Relaxed crystal structures

AgZnF3 (R-3c), relaxed in HSE06:
{"group": "R-3c", "cell": {"a": 5.662, "c": 13.849}, "sites": [["Ag", "6a", 0, 0, 0.25], ["Zn", "6b", 0, 0, 0], ["F", "18e", 0.4284, 0, 0.25]]}

Cs3AgO (P63/mmc), relaxed in HSE06:
{"group": "P6_3/mmc", "cell": {"a": 8.377, "c": 7.262}, "sites": [["Ag", "2d", "1/3", "2/3", 0.75], ["O", "2a", 0, 0, 0], ["Cs", "6h", 0.1492, 0.2984, 0.25]]}

Rb3AgO (P63/mmc), relaxed in HSE06:
{"group": "P6_3/mmc", "cell": {"a": 8.057, "c": 7.08}, "sites": [["Ag", "2d", "1/3", "2/3", 0.75], ["O", "2a", 0, 0, 0], ["Rb", "6h", 0.1451, 0.2902, 0.25]]}

AgCdBr3 (R3c), relaxed in PBEsol:
{"group": "R3c", "cell": {"a": 7.018, "c": 18.769}, "sites": [["Ag", "6a", 0, 0, 0.3], ["Cd", "6a", 0, 0, 0.0024], ["Br", "18b", 0.0286, 0.3531, 0.0723]]}

AgCdBr3 (R3c), relaxed in HSE06:
{"group": "R3c", "cell": {"a": 7.151, "c": 19.097}, "sites": [["Ag", "6a", 0, 0, 0.292], ["Cd", "6a", 0, 0, -0.0009], ["Br", "18b", 0.0339, 0.3501, 0.0702]]}

AgCdI3 (Cc), relaxed in HSE06:
{"group": "Cc", "cell": {"a": 13.85, "b": 7.982, "c": 8.693, "beta": 120.64}, "sites": [["Ag", "4a", 0, 0.9367, 0], ["Cd", "4a", 0.3273, 0.907, -0.0081], ["I", "4a", 0.134, 0.8991, 0.3818], ["I", "4a", 0.4617, 0.9178, 0.3761], ["I", "4a", 0.7893, 0.9172, 0.3735]]}

AgCdI3 (Cc), relaxed in PBEsol:
{"group": "Cc", "cell": {"a": 13.292, "b": 7.707, "c": 8.452, "beta": 120.69}, "sites": [["Ag", "4a", 0, 0.9305, 0], ["Cd", "4a", 0.3279, 0.9063, -0.0126], ["I", "4a", 0.1321, 0.8876, 0.3831], ["I", "4a", 0.4725, 0.9216, 0.3773], ["I", "4a", 0.7822, 0.9266, 0.3652]]}

AgCdI3 (Cc), relaxed in HSE06:
{"group": "Cc", "cell": {"a": 8.016, "b": 13.837, "c": 7.87, "beta": 107.66}, "sites": [["Ag", "4a", 0, 0.2428, 0], ["Cd", "4a", -0.0243, 0.5871, -0.0156], ["I", "4a", 0.123, 0.2476, 0.3811], ["I", "4a", 0.1242, 0.5804, 0.3667], ["I", "4a", 0.1183, 0.9211, 0.3638]]}
